Relaxed structures: Si0.09375Ge0.90625/Zn0.375Cd0.25Mg0.375S on Ge(110)

Each layer is strained to the substrate's lattice, and an alloy is one quasirandom cell.

Bulk Zn0.375Cd0.25Mg0.375S, strained in its (110) plane (4 Cd, 6 Mg, 16 S and 6 Zn atoms), relaxed in r2SCAN+rVV10:
32
Lattice="7.9903 0 0 0 11.3 0 0 0 7.8372" pbc="T T T"
S 6.051 4.325 0.906
Mg 3.948 5.58 0.938
S 2.003 10.056 0.919
S 5.989 10.108 0.929
Zn 0.032 0.054 0.957
Zn 3.964 0.069 0.953
S 1.911 4.162 0.968
Zn 0.024 5.588 0.955
S 3.881 1.45 2.828
S 0.11 1.329 2.939
Zn 1.959 2.79 2.909
Cd 6.031 2.791 2.906
S 0.009 6.898 2.885
S 3.992 6.967 2.935
Cd 1.974 8.488 2.896
Cd 6.023 8.494 2.898
Zn 0.036 0.04 4.915
Cd 3.971 0.034 4.918
S 1.989 4.085 4.902
Mg 0.029 5.575 4.945
Mg 3.951 5.58 4.939
S 5.987 4.251 4.96
S 1.88 9.921 4.963
S 6.118 9.974 4.954
S 0.067 1.391 6.852
Zn 1.967 2.78 6.88
Mg 6.044 2.791 6.877
S 0.013 7.026 6.93
S 3.988 7.102 6.86
Mg 1.974 8.478 6.907
Mg 6.022 8.5 6.906
S 3.947 1.523 6.966

A superlattice of the two layers (8 Cd, 58 Ge, 12 Mg, 32 S, 6 Si and 12 Zn atoms), relaxed in r2SCAN:
128
Lattice="7.9903 0 0 0 11.3 0 0 0 31.5656" pbc="T T T"
Ge 1.98 4.319 0.943
Ge 6 4.32 0.945
Ge 6.045 10.056 0.923
Ge 1.947 10.039 0.958
Si 0.013 0.149 1.079
Ge 3.985 0.087 1.135
Ge 3.998 5.711 1.11
Ge 7.979 5.725 1.114
Si 7.986 1.64 2.935
Ge 4 1.67 2.994
Ge 1.962 3.03 3.018
Ge 6.028 3.049 3.02
Ge 0.004 7.324 2.98
Ge 3.988 7.324 2.967
Ge 1.993 8.741 3.011
Ge 5.995 8.745 2.989
Ge 0.001 0.254 4.922
Ge 3.99 0.236 4.975
Ge 1.988 4.442 5.022
Ge 5.999 4.463 5.001
Ge 0.002 5.876 4.964
Ge 3.99 5.871 4.956
Ge 1.991 10.13 5.001
Ge 5.995 10.132 4.996
Ge 0.027 1.648 6.961
Ge 3.966 1.676 6.953
Si 1.99 3.053 6.985
Ge 5.998 3.05 6.984
Ge 0 7.304 6.95
Ge 3.992 7.311 6.95
Ge 1.987 8.725 6.987
Ge 6.001 8.723 6.986
Ge 3.989 0.242 8.931
Si 0.004 0.269 8.947
Ge 1.991 4.442 8.948
Ge 0.005 5.875 8.93
Ge 3.987 5.867 8.926
Ge 5.996 4.472 8.961
Ge 1.963 10.159 8.966
Ge 6.025 10.165 8.964
Si 0 1.637 10.876
Ge 3.995 1.655 10.912
Ge 6.024 3.035 10.938
Ge 0.004 7.289 10.919
Ge 3.988 7.29 10.907
Ge 1.994 8.707 10.932
Ge 5.993 8.706 10.941
Ge 1.967 3.033 10.967
Ge 0.002 0.271 12.845
Ge 3.991 0.255 12.898
Ge 5.995 4.49 12.917
Ge 0.006 5.896 12.923
Ge 3.987 5.903 12.92
Ge 6 10.149 12.924
Ge 1.989 10.152 12.9
Ge 1.992 4.455 12.995
Ge 6.002 2.914 14.791
Ge 2.005 8.605 14.79
Ge 5.993 8.603 14.828
Ge 0.036 1.536 14.934
Si 1.981 2.939 14.892
Ge 3.954 1.564 14.954
Ge 0.013 7.195 14.987
Ge 3.99 7.197 15.002
Zn 3.973 11.278 16.746
S 6.073 4.172 16.775
Zn 0.023 5.58 16.771
S 1.999 9.891 16.765
S 5.993 9.924 16.799
Zn 0.023 11.282 16.774
S 1.909 4.02 16.875
Mg 3.966 5.45 16.908
S 3.887 1.224 18.739
Cd 1.967 8.264 18.721
Cd 6.032 8.269 18.75
Zn 1.964 2.537 18.822
Cd 6.039 2.555 18.752
S 0.009 6.676 18.837
S 0.115 1.102 18.87
S 3.994 6.766 18.927
S 1.997 3.87 20.788
S 5.99 4.006 20.828
S 1.881 9.689 20.814
S 6.12 9.749 20.821
Zn 0.038 11.114 20.832
Cd 3.972 11.102 20.823
Mg 0.025 5.332 20.856
Mg 3.968 5.348 20.882
Mg 6.03 2.549 22.749
S 0.065 1.17 22.764
Zn 1.967 2.559 22.761
S 0.014 6.8 22.817
S 3.994 6.873 22.791
Mg 1.979 8.246 22.752
Mg 6.024 8.266 22.759
S 3.94 1.294 22.865
S 6.05 4.097 24.606
S 2.002 9.815 24.611
S 5.991 9.875 24.618
S 1.923 3.947 24.678
Zn 0.026 5.36 24.673
Mg 3.961 5.366 24.711
Zn 0.035 11.119 24.698
Zn 3.962 11.128 24.68
S 3.879 1.202 26.556
Cd 6.029 2.538 26.581
Zn 1.964 2.553 26.594
S 0.003 6.668 26.604
Cd 1.973 8.252 26.585
Cd 6.025 8.271 26.581
S 0.116 1.091 26.686
S 3.998 6.744 26.711
S 1.993 3.856 28.552
S 5.991 3.992 28.638
Mg 0.028 5.303 28.625
S 6.108 9.775 28.62
Mg 3.961 5.31 28.675
S 1.88 9.689 28.65
Zn 0.04 11.098 28.673
Cd 3.955 11.114 28.674
S 0.086 1.228 30.635
Mg 6.014 2.603 30.601
S 0.001 6.84 30.569
S 3.995 6.884 30.591
Mg 1.973 8.297 30.623
Mg 6.02 8.319 30.568
S 3.908 1.358 30.699
Zn 1.975 2.766 30.66
